Relaxed surfaces of NbTaSi4 (Amm2)

Miller indices refer to the conventional cell with roughly a = 3.5 Å, b = 3.5 Å, c = 14.1 Å. A slab's termination, or an adsorbate's site, needn't be the most stable one. Unless it was free, the lattice is the bulk crystal's, which may come from another functional.

A (001) slab (2 Nb, 8 Si and 2 Ta atoms), relaxed in RPBE with the first 6 atoms held:
12
Lattice="3.5778 0 0 0 3.5929 0 0 0 27.6193" pbc="T T F"
Si 0 1.796 6.185
Nb 1.789 0 6.976
Si 0 0 8.938
Si 1.789 1.796 8.933
Ta 0 1.796 10.959
Si 1.789 0 11.733
Si 1.789 1.796 13.379
Nb 0 0 14.064
Si 1.789 0 16.116
Si 0 1.796 16.107
Ta 1.789 1.796 18.067
Si 0 0 18.878

A (001) slab with H added as an adsorbate (1 H, 8 Nb, 32 Si and 8 Ta atoms), relaxed in RPBE with the first 24 atoms held:
49
Lattice="0 7.1858 0 -7.1556 -3.5929 0 0 0 27.6193" pbc="T T F"
Si -3.578 -1.796 6.185
Si -3.578 1.796 6.185
Si 0 1.796 6.185
Si 0 5.389 6.185
Nb -5.367 0 6.976
Nb -1.789 0 6.976
Nb -5.367 3.593 6.976
Nb -1.789 3.593 6.976
Si -5.367 -1.796 8.933
Si -3.578 0 8.938
Si 0 0 8.938
Si -5.367 1.796 8.933
Si -1.789 1.796 8.933
Si -3.578 3.593 8.938
Si 0 3.593 8.938
Si -1.789 5.389 8.933
Ta -3.578 -1.796 10.959
Ta -3.578 1.796 10.959
Ta 0 1.796 10.959
Ta 0 5.389 10.959
Si -5.367 0 11.733
Si -1.789 0 11.733
Si -5.367 3.593 11.733
Si -1.789 3.593 11.733
Si -5.364 -1.796 13.375
Si -5.364 1.796 13.375
Si -1.791 1.797 13.375
Si -1.791 5.389 13.375
Nb -3.58 0 14.072
Nb 0 0 14.058
Nb -3.575 3.593 14.072
Nb 0 3.593 14.066
Si -3.578 -1.796 16.106
Si -5.371 0 16.11
Si -1.788 0 16.116
Si -3.578 1.796 16.106
Si 0 1.794 16.101
Si -5.368 3.593 16.116
Si -1.784 3.593 16.11
Si 0 5.392 16.101
Ta -5.37 -1.79 18.067
Ta -5.37 1.79 18.067
Ta -1.786 1.803 18.067
Ta -1.786 5.383 18.067
Si -3.548 0 18.819
Si -3.608 3.593 18.819
Si 0 3.593 18.862
Si 0 0 19.15
H 0 0 20.659

A (001) slab with H added as an adsorbate (1 H, 8 Nb, 32 Si and 8 Ta atoms), relaxed in RPBE with the first 24 atoms held:
49
Lattice="0 7.1858 0 -7.1556 -3.5929 0 0 0 27.6193" pbc="T T F"
Si -3.578 0 6.168
Si 0 0 6.168
Si -3.578 3.593 6.168
Si 0 3.593 6.168
Ta -5.367 -1.796 6.975
Ta -5.367 1.796 6.975
Ta -1.789 1.796 6.975
Ta -1.789 5.389 6.975
Si -3.578 -1.796 8.942
Si -5.367 0 8.933
Si -1.789 0 8.933
Si -3.578 1.796 8.942
Si 0 1.796 8.942
Si -5.367 3.593 8.933
Si -1.789 3.593 8.933
Si 0 5.389 8.942
Nb -3.578 0 10.973
Nb 0 0 10.973
Nb -3.578 3.593 10.973
Nb 0 3.593 10.973
Si -5.367 -1.796 11.733
Si -5.367 1.796 11.733
Si -1.789 1.796 11.733
Si -1.789 5.389 11.733
Si -5.365 0 13.376
Si -1.791 0 13.376
Si -5.365 3.593 13.376
Si -1.791 3.593 13.376
Ta -3.58 1.796 14.084
Ta 0 1.796 14.076
Ta -3.576 5.389 14.084
Ta 0 5.389 14.076
Si -5.367 -1.796 16.118
Si -3.578 0 16.112
Si 0 0 16.108
Si -5.372 1.796 16.113
Si -1.789 1.796 16.118
Si -3.578 3.593 16.112
Si 0 3.593 16.108
Si -1.784 5.389 16.113
Nb -5.366 0.009 18.068
Nb -1.789 -0.009 18.068
Nb -5.366 3.584 18.068
Nb -1.789 3.602 18.068
Si -3.609 -1.796 18.806
Si -3.547 1.796 18.806
Si 0 5.389 18.852
Si 0 1.796 19.141
H 0 1.796 20.651
